Relaxed structures: amorphous Zr65Ti20Mg15

A learned potential made each cell by melting and quenching, and DFT then relaxed it at 0 K.

A cell of the glass, with its volume free (15 Mg, 20 Ti and 65 Zr atoms), relaxed in r2SCAN:
100
Lattice="12.9768 0 0 0 12.9768 0 0 0 12.9768" pbc="T T T"
Zr 11.406 1.092 0.013
Zr 12.93 3.552 0.085
Zr 0.422 11.506 0.19
Zr 5.7 9.516 0.558
Ti 0.127 8.914 0.709
Zr 3.207 11.725 0.821
Zr 7.636 5.087 0.998
Zr 6.272 12.554 0.973
Zr 2.742 3.89 1.263
Zr 4.275 6.791 1.349
Zr 0.891 6.552 1.479
Zr 1.141 1.343 1.725
Ti 8.381 10.389 1.656
Zr 11.138 11.634 1.867
Zr 9.879 2.803 2.128
Zr 10.391 8.492 2.194
Mg 2.532 9.072 2.397
Zr 7.188 7.639 2.544
Ti 8.638 0.127 2.649
Mg 4.111 1.123 2.685
Zr 10.315 5.597 2.653
Ti 6.807 2.368 2.84
Mg 12.954 3.899 3.143
Zr 5.169 4.859 3.235
Zr 4.878 10.921 3.16
Zr 1.276 12.053 3.218
Mg 12.913 9.417 3.667
Zr 2.329 5.839 3.753
Zr 11.477 1 3.99
Mg 4.587 7.976 4.324
Zr 10.118 11.078 4.35
Ti 6.406 0.069 4.434
Ti 7.436 10.163 4.362
Ti 3.29 3.152 4.541
Zr 7.877 5.075 4.454
Ti 9.146 7.94 4.581
Zr 12.141 6.691 4.676
Zr 8.753 2.071 4.977
Zr 0.912 1.796 5.227
Zr 10.878 4.009 5.391
Zr 2.543 10.038 5.367
Zr 3.365 0.051 5.56
Zr 5.893 2.816 5.682
Zr 0.239 11.875 5.695
Ti 5.267 10.707 5.809
Ti 6.878 7.533 6.002
Zr 0.782 4.64 6.227
Zr 4.314 5.43 6.32
Zr 11.445 9.047 6.34
Zr 8.313 12.411 6.397
Zr 1.776 7.436 6.508
Ti 8.534 9.476 6.917
Zr 9.594 6.712 6.971
Zr 11.242 1.604 7.317
Mg 3.06 2.699 7.43
Ti 4.604 8.409 7.489
Zr 11.138 11.769 7.499
Mg 5.591 0.432 7.556
Mg 7.206 4.944 7.555
Ti 7.947 2.115 7.822
Zr 12.404 6.708 8.049
Zr 0.532 9.98 8.104
Zr 3.428 10.963 8.178
Zr 0.973 0.193 8.393
Zr 6.408 10.648 8.505
Ti 0.405 3.215 8.59
Zr 10.292 4.155 8.603
Ti 2.042 5.382 8.696
Zr 7.355 7.645 9.113
Zr 5.465 3.242 9.318
Zr 10.298 9.509 9.268
Mg 8.916 12.207 9.329
Ti 2.415 8.206 9.405
Zr 4.646 6.135 9.458
Mg 3.661 0.757 9.573
Ti 5.022 8.951 10.149
Zr 9.195 1.972 10.271
Ti 12.003 2.036 10.254
Mg 10.131 6.713 10.273
Zr 11.784 12.086 10.453
Zr 6.587 0.618 10.596
Mg 12.67 5.105 10.582
Ti 1.59 10.759 10.629
Zr 2.444 3.216 10.805
Zr 7.703 4.769 10.752
Zr 0.023 8.279 10.867
Zr 7.598 10.158 11.188
Zr 4.586 11.415 11.238
Zr 1.277 0.638 11.524
Mg 2.286 6.069 11.722
Ti 5.94 7.058 11.967
Zr 10.111 3.928 12.249
Zr 4.957 4.5 12.22
Zr 2.965 8.885 12.311
Zr 10.691 9.806 12.333
Mg 4.253 1.492 12.595
Zr 8.91 12.615 12.561
Zr 8.501 7.762 12.694
Mg 11.36 6.633 12.909
Zr 7.46 2.367 12.959

A cell of the glass, with its volume free (15 Mg, 20 Ti and 65 Zr atoms), relaxed in r2SCAN:
100
Lattice="12.9607 0 0 0 12.9607 0 0 0 12.9607" pbc="T T T"
Mg 11.94 4.9 0.013
Zr 4.867 2.779 0.121
Zr 6.388 8.054 0.133
Zr 9.386 6.535 0.333
Zr 12.716 0.417 0.387
Zr 3.66 9.941 0.383
Ti 3.651 6.966 0.495
Zr 10.266 2.461 0.817
Ti 2.455 4.667 0.849
Zr 0.435 10.328 0.867
Zr 0.758 7.005 1.143
Zr 2.618 0.834 1.208
Ti 10.629 11.121 1.366
Zr 8.187 12.86 1.706
Zr 7.832 3.632 1.924
Zr 0.243 3.045 2.11
Zr 5.299 5.199 2.153
Zr 11.313 8.19 2.158
Zr 8.29 9.575 2.21
Zr 5.582 11.152 2.311
Mg 5.582 1.223 2.525
Ti 10.366 5.186 2.777
Zr 4.995 8.235 2.842
Mg 10.978 0.524 2.873
Ti 2.616 11.44 2.91
Zr 7.812 6.69 2.973
Mg 3.228 3.083 3.067
Ti 2.889 6.091 3.196
Zr 1.89 8.841 3.295
Ti 0.852 0.416 3.677
Zr 12.28 10.669 3.707
Zr 0.134 5.607 3.929
Ti 9.324 11.366 4.166
Zr 8.301 1.452 4.286
Zr 11.225 3.089 4.539
Mg 5.611 3.084 4.694
Ti 8.336 4.305 4.678
Zr 9.919 8.22 4.793
Zr 6.368 12.109 4.834
Zr 3.511 0.583 4.981
Ti 1.137 2.867 4.965
Zr 7.243 9.317 5.118
Zr 5.252 6.28 5.25
Mg 4.169 10.023 5.27
Zr 11.489 0.297 5.716
Ti 2.982 4.548 5.686
Ti 10.544 5.484 5.656
Zr 1.369 11.163 5.739
Ti 2.547 7.24 5.846
Zr 12.909 8.254 5.778
Ti 9.223 2.37 6.606
Zr 8.05 6.572 6.564
Mg 11.163 10.418 6.712
Zr 8.642 12.293 6.761
Zr 0.285 5.211 6.874
Zr 1.237 1.051 6.974
Zr 6.431 1.156 7.138
Mg 6.505 4.141 7.115
Zr 5.605 8.221 7.619
Zr 3.912 2.682 7.653
Ti 10.865 7.102 7.655
Mg 8.673 9.189 7.801
Zr 5.988 11.002 7.766
Mg 11.785 2.727 7.872
Zr 2.954 9.342 8.071
Zr 3.506 12.546 8.064
Zr 3.748 5.801 8.171
Zr 9.31 4.527 8.521
Zr 0.86 7.47 8.613
Mg 11.198 12.769 8.672
Zr 0.859 11.073 8.805
Zr 1.524 3.688 9.171
Mg 8.894 1.499 9.372
Zr 6.581 6.055 9.396
Zr 11.236 9.176 9.545
Mg 8.905 11.334 9.822
Zr 11.845 5.455 9.934
Zr 6.289 0.054 10.03
Zr 0.734 0.869 10
Zr 6.325 3.115 9.956
Mg 6.983 9.172 10.22
Zr 9.259 7.068 10.292
Zr 4.219 7.803 10.527
Zr 4.325 10.852 10.498
Zr 3.614 1.458 10.666
Zr 11.415 2.309 11.043
Zr 4.056 4.732 11.147
Zr 1.476 9.092 11.18
Zr 12.111 11.307 11.212
Mg 1.493 6.052 11.337
Ti 9.32 4.165 11.422
Ti 1.951 11.934 11.818
Ti 11.826 7.97 12.08
Zr 1.277 2.941 12.156
Ti 9.831 12.842 12.181
Zr 7.669 1.726 12.255
Zr 6.848 5.094 12.349
Zr 9.554 9.463 12.312
Zr 6.968 11.105 12.562
Ti 4.976 12.814 12.843

A cell of the glass, with its volume free (15 Mg, 20 Ti and 65 Zr atoms), relaxed in r2SCAN:
100
Lattice="12.9818 0 0 0 12.9818 0 0 0 12.9818" pbc="T T T"
Ti 9.616 12.878 0.219
Mg 0.723 8.708 0.329
Ti 9.508 7.847 0.544
Zr 12.198 0.46 0.618
Zr 7.179 0.579 0.58
Zr 11.763 5.819 0.649
Zr 2.122 1.785 0.759
Zr 6.542 8.157 0.918
Zr 9.842 3.237 1.053
Zr 1.351 11.676 1.076
Zr 8.369 10.429 1.411
Zr 4.546 12.423 1.388
Zr 4.976 2.4 1.532
Zr 6.939 5.142 1.579
Mg 3.432 9.591 1.886
Zr 2.644 4.436 2.043
Zr 12.75 3.152 2.402
Ti 9.686 5.909 2.519
Mg 1.543 7.112 2.498
Zr 11.129 11.223 2.692
Ti 10.422 1.021 2.783
Zr 11.209 8.299 2.816
Mg 7.682 2.466 2.994
Zr 4.67 6.713 3.079
Ti 0.767 9.909 3.262
Zr 5.927 10.309 3.363
Mg 8.118 12.539 3.404
Zr 0.075 0.148 3.642
Zr 7.63 7.806 3.621
Zr 2.591 1.937 3.873
Ti 12.314 5.558 3.897
Zr 3.228 11.87 3.874
Mg 5.585 0.584 4.025
Mg 5.065 3.796 4.217
Zr 10.334 3.41 4.293
Zr 7.722 5.061 4.581
Ti 8.971 10.06 4.586
Zr 2.303 4.987 4.819
Zr 3.291 8.92 5.015
Zr 0.495 7.689 5.235
Zr 10.232 7.067 5.333
Zr 10.453 12.688 5.477
Zr 11.586 9.961 5.74
Mg 8.186 1.77 5.805
Zr 12.511 2.041 5.8
Zr 1.25 11.241 5.806
Zr 4.944 6.091 6.245
Zr 6.102 9.069 6.153
Mg 7.103 12.013 6.344
Zr 4.876 1.827 6.627
Ti 4.103 11.704 6.575
Ti 2.062 0.932 6.651
Zr 12.954 4.734 6.691
Ti 7.813 6.612 6.811
Ti 6.865 3.946 7.058
Zr 9.898 4.585 7.118
Zr 9.241 9.181 7.377
Ti 2.708 3.628 7.536
Mg 2.247 6.716 7.479
Zr 12.371 12.436 7.926
Zr 0.598 9.395 7.999
Zr 10.329 1.799 8.119
Mg 11.72 7.143 8.059
Zr 3.77 9.28 8.107
Ti 9.373 12.023 8.28
Ti 6.211 7.111 8.613
Ti 2.233 11.749 8.717
Zr 7.195 1.456 8.787
Zr 0.311 2.341 8.864
Ti 3.237 1.352 8.996
Zr 7.141 10.036 9.02
Zr 5.148 12.072 9.315
Zr 5.086 3.543 9.431
Zr 7.903 4.578 9.502
Ti 10.894 10.048 9.527
Mg 0.805 5.348 9.588
Zr 9.203 7.016 9.585
Zr 10.983 4.555 10.138
Zr 3.834 6.211 10.118
Zr 1.786 8.142 10.42
Ti 4.93 8.89 10.541
Zr 11.106 12.845 10.624
Zr 0.287 10.698 10.936
Ti 8.155 12.342 10.889
Zr 2.613 3.209 11.006
Mg 1.31 0.486 11.15
Mg 9.377 2.162 11.169
Zr 11.653 7.669 11.192
Zr 6.618 6.703 11.373
Zr 8.68 9.419 11.411
Zr 3.107 10.974 11.51
Zr 4.628 0.908 11.768
Mg 6.96 3.213 12.078
Zr 12.486 3.054 12.179
Ti 9.142 5.5 12.221
Zr 6.011 10.82 12.256
Zr 1.475 5.657 12.46
Zr 4.533 4.746 12.69
Zr 3.777 7.634 12.812
Zr 11.198 10.362 12.818

A cell of the glass, with its volume free (15 Mg, 20 Ti and 65 Zr atoms), relaxed in r2SCAN:
100
Lattice="12.9834 0 0 0 12.9834 0 0 0 12.9834" pbc="T T T"
Zr 1.197 3.869 0.161
Zr 9.149 1.689 0.254
Zr 0.11 8.79 0.317
Zr 4.862 4.597 0.42
Zr 8.008 4.778 0.408
Mg 10.759 6.512 0.443
Zr 12.176 11.541 0.57
Zr 2.553 10.209 0.808
Zr 4.63 12.492 0.882
Ti 6.233 2.128 1.098
Zr 5.252 9.31 1.377
Zr 7.738 12.238 1.398
Zr 11.25 3.639 1.493
Mg 8.372 8.171 1.481
Zr 1.361 0.679 1.551
Zr 0.621 6.276 1.743
Ti 9.876 10.604 2.11
Zr 11.088 0.57 2.42
Zr 3.646 2.199 2.422
Zr 6.039 6.541 2.48
Mg 3.06 5.192 2.732
Zr 11.626 8.305 2.848
Zr 8.626 2.781 3.006
Ti 0.57 3.081 3.056
Mg 9.26 5.804 3.055
Zr 0.795 10.859 3.083
Zr 2.703 8.22 3.27
Mg 3.917 11.003 3.454
Zr 7.071 10.64 3.627
Zr 6.186 0.697 3.721
Zr 5.847 3.765 3.879
Mg 11.824 5.295 4.002
Ti 0.395 0.598 4.428
Zr 9.22 8.588 4.455
Zr 11.377 10.982 4.521
Ti 5.799 8.479 4.592
Zr 3.192 0.487 4.848
Zr 11.076 2.223 4.807
Zr 9.044 12.638 4.879
Mg 2.618 3.514 5.095
Ti 1.308 6.272 5.147
Ti 4.446 6.162 5.15
Zr 7.293 6.201 5.329
Ti 0.185 8.843 5.278
Zr 7.702 2.334 5.976
Zr 1.662 11.275 6.015
Zr 9.677 4.648 6.11
Mg 4.75 10.633 6.091
Ti 4.914 2.113 6.301
Zr 2.832 8.263 6.313
Zr 11.255 7.181 6.398
Ti 6.567 12.717 6.391
Zr 12.868 4.125 6.617
Zr 7.698 9.924 6.666
Mg 12.051 12.664 7.03
Mg 10.626 10.017 7.247
Ti 5.483 7.664 7.349
Zr 1.512 1.645 7.354
Zr 5.906 4.603 7.359
Zr 2.984 5.111 7.565
Ti 3.826 0.016 7.687
Zr 10.275 2.47 7.72
Ti 0.522 9.716 7.957
Zr 9.126 12.633 8.017
Zr 8.455 7.324 8.061
Zr 0.768 6.795 8.2
Ti 3.334 10.205 8.548
Mg 6.608 1.443 8.725
Zr 10.954 5.355 8.928
Mg 6.107 11.308 8.94
Ti 1.459 12.117 9.024
Mg 4.078 2.783 9.216
Zr 8.269 4.391 9.179
Zr 12.15 1.439 9.481
Zr 3.487 7.611 9.603
Mg 11.357 8.327 9.601
Zr 0.57 4.053 9.724
Zr 8.85 10.237 9.74
Ti 6.495 8.479 9.953
Zr 5.781 5.714 10.271
Zr 11.812 11.423 10.283
Zr 9.287 1.49 10.379
Ti 1.745 1.611 10.403
Zr 3.966 12.911 10.547
Zr 1.346 9.577 10.718
Zr 2.953 5.028 10.996
Zr 8.742 6.869 11.041
Zr 6.516 3.038 11.346
Zr 0.113 6.462 11.433
Zr 4.454 10.079 11.428
Zr 10.702 3.964 11.478
Zr 6.867 12.929 11.589
Ti 1.513 12.273 11.938
Ti 9.744 12.156 12.076
Zr 10.356 9.415 12.253
Zr 12.253 1.4 12.427
Mg 7.425 9.981 12.36
Zr 3.554 2.068 12.494
Ti 6.167 7.182 12.606
Zr 3.119 7.357 12.949
